Relaxed structures from a DFT study of the aqueous equilibrium [Hf(OH)4(H2O)2] + C2H5NO2 ⇌ [Hf(C2H4NO2)(OH)3(H2O)2] + H2O; ligand, in any protonation state: acetohydroxamate

They can include metastable forms and fragments. Learned potentials proposed many of the starting structures.

A dissolved species (2 C, 9 H, 1 Hf, 1 N and 6 O atoms, singlet), relaxed in B3LYP-D4 in a continuum of water:
19
pbc="F F F"
Hf -0.613 1.358 0.556
C 0.217 -2.506 -1.587
C 0.181 -1.135 -1.001
O -0.774 -0.731 -0.256
N 1.161 -0.285 -1.242
O 1.091 0.954 -0.697
H 1.117 -2.666 -2.196
H 0.188 -3.244 -0.771
H -0.68 -2.653 -2.208
O -2.097 0.875 1.829
O -1.762 2.247 -0.839
O 0.209 3.036 1.327
O 0.75 0.241 2.136
H 1.973 -0.495 -1.823
H -2.406 -0.003 2.089
H -1.423 2.556 -1.69
H 0.923 3.047 1.979
H 0.339 -0.516 2.585
H 1.607 -0.081 1.81

A dissolved species (2 C, 11 H, 1 Hf, 1 N and 7 O atoms, singlet), relaxed in B3LYP-D4 in a continuum of water:
22
pbc="F F F"
Hf 0.505 1.193 -0.236
C -1.011 -2.723 1.481
C -0.786 -1.33 0.997
O 0.32 -0.956 0.481
N -1.741 -0.429 1.085
O -1.493 0.823 0.628
H -2.021 -2.855 1.891
H -0.861 -3.423 0.644
H -0.266 -2.96 2.256
O -0.447 0.145 -2.081
O 2.376 -0.131 -0.85
O 1.563 1.591 1.45
O 1.592 2.157 -1.73
O -0.431 3.024 -0.219
H -1.344 -0.218 -1.996
H -1.215 3.084 0.345
H 2.224 -1.089 -0.888
H 1.258 3.037 -1.952
H 2.121 0.91 1.85
H -2.667 -0.612 1.473
H -0.425 0.632 -2.921
H 2.751 0.129 -1.707

A dissolved species (2 C, 7 H, 1 Hf, 1 N and 5 O atoms, singlet), relaxed in B3LYP-D4 in a continuum of water:
16
pbc="F F F"
Hf -1.308 0.644 0.94
C 2.352 -0.76 -1.222
C 0.989 -0.472 -0.695
O 0.779 0.337 0.274
N -0.073 -1.052 -1.217
O -1.286 -0.75 -0.69
H 2.323 -1.479 -2.051
H 2.972 -1.163 -0.406
H 2.811 0.181 -1.563
O -3.287 0.425 0.966
O -0.852 0.108 2.814
O -1.161 2.622 0.671
H -0.052 -1.715 -1.992
H -3.935 -0.074 0.454
H 0.05 0.055 3.159
H -0.322 3.092 0.558

A dissolved species (2 C, 9 H, 1 Hf, 1 N and 6 O atoms, singlet), relaxed in B3LYP-D4 in a continuum of water:
19
pbc="F F F"
Hf -1.505 -0.24 0.439
C 2.65 -0.515 -1.253
C 1.253 -0.183 -0.848
O 0.576 -0.92 -0.055
N 0.667 0.905 -1.309
O -0.607 1.164 -0.926
H 2.657 -1.506 -1.733
H 3.28 -0.571 -0.352
H 3.063 0.231 -1.945
O -1.497 -1.615 1.911
O -2.451 -1.362 -0.942
O -3.044 0.993 0.878
O -0.319 1.079 2.004
H 1.105 1.565 -1.952
H -0.753 -2.127 2.254
H -2.578 -1.075 -1.857
H -2.985 1.768 1.454
H 0.205 1.808 1.634
H 0.283 0.6 2.598

A dissolved species with 12 outer waters (2 C, 33 H, 1 Hf, 1 N and 18 O atoms, singlet), relaxed in B3LYP-D4 in a continuum of water:
55
pbc="F F F"
Hf 0.552 -1.335 0.389
C 3.852 -0.801 -2.616
C 2.676 -0.699 -1.706
O 2.392 -1.602 -0.849
N 1.887 0.354 -1.767
O 0.819 0.394 -0.922
H 3.765 -1.724 -3.21
H 4.767 -0.876 -2.008
H 3.925 0.065 -3.285
O 0.984 -2.976 1.513
O -0.686 -2.308 -0.871
O -0.907 -0.345 1.382
O 2.026 -0.255 1.766
H 1.943 1.128 -2.444
H 1.866 -3.349 1.644
H -1.16 -1.98 -1.662
H -0.674 0.375 2.004
H 2.164 0.718 1.64
H 1.748 -0.339 2.722
O -1.342 1.116 -2.453
H -0.606 0.784 -1.888
H -1.718 0.296 -2.845
O -2.375 -1.391 -2.97
H -2.621 -1.908 -3.751
H -3.16 -1.41 -2.361
O -2.844 0.913 -0.046
H -2.411 1.077 -0.914
H -2.158 0.404 0.465
O 2.196 2.455 1.727
H 1.788 2.869 0.93
H 2.995 2.963 1.931
O 0.579 3.06 -0.364
H 0.579 2.082 -0.499
H 0.747 3.405 -1.259
O -0.28 1.93 3.041
H 0.609 2.179 2.716
H -0.895 2.448 2.469
O 1.04 -0.339 4.278
H 0.386 0.357 4.081
H 0.535 -1.188 4.254
O -4.262 -1.311 -1
H -3.868 -0.496 -0.608
H -3.884 -2.042 -0.458
O -1.796 3.271 1.112
H -1.001 3.329 0.536
H -2.292 2.51 0.735
O -0.232 -2.753 3.937
H 0.072 -3.469 4.516
H 0.205 -2.92 3.061
O -2.873 -3.261 0.442
H -2.028 -2.995 -0.008
H -3.027 -4.178 0.169
O 0.92 2.637 -3.267
H 1.043 2.931 -4.181
H 0.042 2.198 -3.247

A dissolved species with 12 outer waters (2 C, 33 H, 1 Hf, 1 N and 18 O atoms, singlet), relaxed in B3LYP-D4 in a continuum of water:
55
pbc="F F F"
Hf -1.084 -1.145 -0.294
C 3.209 -0.962 -1.663
C 1.745 -0.813 -1.418
O 1.122 -1.531 -0.555
N 1.05 0.074 -2.093
O -0.282 0.167 -1.833
H 3.422 -2.006 -1.938
H 3.751 -0.741 -0.731
H 3.557 -0.291 -2.458
O -1.104 -2.475 1.264
O -1.62 -2.586 -1.63
O -2.859 -0.175 -0.26
O -0.373 0.36 1.188
H 1.428 0.707 -2.831
H -1.25 -3.404 0.999
H -1.373 -2.588 -2.565
H -3.104 0.441 0.466
H -0.591 1.324 1.097
H 0.307 0.253 1.913
O 1.928 1.861 -4.059
H 1.922 1.458 -4.941
H 1.24 2.573 -4.094
O -3.53 1.77 1.663
H -2.713 2.287 1.476
H -3.423 1.458 2.574
O -1.54 -4.935 -0.252
H -1.619 -4.16 -0.865
H -2.436 -5.296 -0.187
O -1.161 2.9 0.806
H -1.212 2.949 -0.186
H -0.657 3.672 1.103
O 3.818 -0.383 2.139
H 4.526 -0.528 2.784
H 3.521 -1.289 1.868
O 0.593 -2.573 3.289
H 0.253 -3.127 4.007
H -0.111 -2.563 2.573
O -3.787 1.451 -2.22
H -4.591 1.858 -1.861
H -3.498 0.797 -1.527
O 1.317 0.047 3.204
H 2.251 -0.001 2.884
H 1.069 -0.888 3.406
O -1.334 2.658 -1.877
H -0.883 1.774 -1.878
H -2.276 2.414 -2.044
O 2.67 -2.76 1.407
H 2.026 -2.84 2.144
H 2.13 -2.4 0.668
O 0.005 3.81 -3.95
H -0.564 3.441 -3.226
H -0.565 3.83 -4.734
O -0.037 2.25 4.206
H 0.238 2.407 5.121
H 0.484 1.466 3.92

A dissolved species with 12 outer waters (2 C, 35 H, 1 Hf, 1 N and 19 O atoms, singlet), relaxed in B3LYP-D4 in a continuum of water:
58
pbc="F F F"
Hf 0.843 0.107 0.001
C -0.332 -3.823 1.933
C -0.24 -2.434 1.397
O 0.843 -1.971 0.901
N -1.289 -1.647 1.413
O -1.127 -0.387 0.916
H -1.331 -4.038 2.336
H -0.101 -4.534 1.125
H 0.422 -3.954 2.724
O -0.069 -1.059 -1.781
O 2.713 -1.017 -0.619
O 1.809 0.76 1.664
O 1.814 1.305 -1.449
O -0.382 1.816 -0.071
H -1.059 -0.962 -1.756
H -1.2 1.71 0.437
H 2.788 -2.007 -0.632
H 1.552 2.241 -1.534
H 2.447 0.212 2.142
H -2.225 -1.862 1.814
H 0.207 -0.636 -2.639
H 3.366 -0.632 -1.251
O 0.749 0.523 -3.768
H 1.375 0.278 -4.464
H 1.291 0.873 -3.005
O 2.674 -3.72 -0.489
H 1.951 -3.853 -1.15
H 2.181 -3.56 0.335
O -2.661 -0.362 -1.43
H -2.462 0.496 -1.865
H -2.33 -0.245 -0.512
O 1.146 4.076 -2.083
H 0.883 4.317 -1.167
H 0.31 3.832 -2.512
O -4.03 0.651 3.616
H -4.562 1.272 3.095
H -3.094 0.956 3.507
O 0.79 2.856 3.066
H 1.234 2.102 2.597
H 0.634 3.503 2.348
O 4.168 0.533 -2.335
H 4.895 0.983 -1.88
H 3.336 1.011 -2.049
O 0.324 4.274 0.596
H -0.489 4.798 0.654
H 0.025 3.348 0.35
O -3.858 -1.869 2.517
H -4.541 -1.969 1.836
H -3.992 -0.96 2.886
O -1.386 1.103 3.258
H -0.712 1.821 3.25
H -1.24 0.616 2.416
O -1.513 2.03 -2.548
H -1.045 2.013 -1.673
H -0.884 1.608 -3.159
O 0.487 -3.785 -2.153
H 0.634 -3.908 -3.103
H 0.265 -2.832 -2.051

A dissolved species with 12 outer waters (2 C, 35 H, 1 Hf, 1 N and 19 O atoms, singlet), relaxed in B3LYP-D4 in a continuum of water:
58
pbc="F F F"
Hf 0.268 -0.249 -0.351
C -1.41 -4.16 1.22
C -1.15 -2.781 0.718
O 0.002 -2.419 0.287
N -2.105 -1.884 0.698
O -1.797 -0.64 0.246
H -2.446 -4.28 1.56
H -1.203 -4.88 0.413
H -0.72 -4.377 2.05
O -0.483 -1.082 -2.336
O 2.131 -1.375 -0.942
O 1.114 -0.021 1.512
O 1.401 1.069 -1.579
O -0.671 1.618 -0.127
H -1.426 -0.809 -2.499
H -1.428 1.572 0.476
H 2.318 -2.294 -0.636
H 0.984 1.941 -1.615
H 1.511 -0.8 1.928
H -3.053 -1.989 1.109
H 0.055 -0.787 -3.11
H 2.793 -1.146 -1.649
O -1.877 2.385 -2.423
H -2.413 3.169 -2.234
H -1.404 2.179 -1.57
O 3.082 1.91 1.48
H 3.524 1.794 0.613
H 2.416 1.179 1.514
O -4.536 -1.598 2.058
H -4.195 -0.736 2.408
H -5.298 -1.364 1.507
O 2.28 -3.881 0.14
H 2.221 -4.603 -0.504
H 1.35 -3.599 0.297
O 3.919 -0.738 -2.861
H 4.159 0.104 -2.415
H 3.229 -0.482 -3.508
O -3.014 -0.149 -2.22
H -2.802 -0.282 -1.268
H -2.763 0.791 -2.377
O 1.422 0.004 -3.996
H 1.446 0.539 -3.148
H 1.196 0.628 -4.701
O 0.917 3.589 0.872
H 0.33 2.897 0.468
H 1.746 3.097 1.074
O 3.98 1.536 -1.215
H 4.195 2.394 -1.61
H 2.995 1.411 -1.367
O -3.461 0.74 3.009
H -2.47 0.77 3.068
H -3.698 1.472 2.418
O -0.764 0.908 3.334
H -0.124 0.561 2.668
H -0.577 1.875 3.38
O -0.273 3.646 3.321
H 0.385 3.931 3.973
H 0.193 3.695 2.444
